Relaxed crystal structures

TiNbC2 (P63/mmc), relaxed in r2SCAN:
{"group": "P6_3/mmc", "cell": {"a": 3.093, "c": 10.312}, "sites": [["C", "4f", "1/3", "2/3", 0.6198], ["Nb", "2c", "1/3", "2/3", 0.25], ["Ti", "2a", 0, 0, 0]]}

Ti2CP (P63/mmc), relaxed in PBEsol:
{"group": "P6_3/mmc", "cell": {"a": 3.141, "c": 11.457}, "sites": [["Ti", "4f", "1/3", "2/3", 0.601], ["P", "2c", "1/3", "2/3", 0.25], ["C", "2a", 0, 0, 0]]}
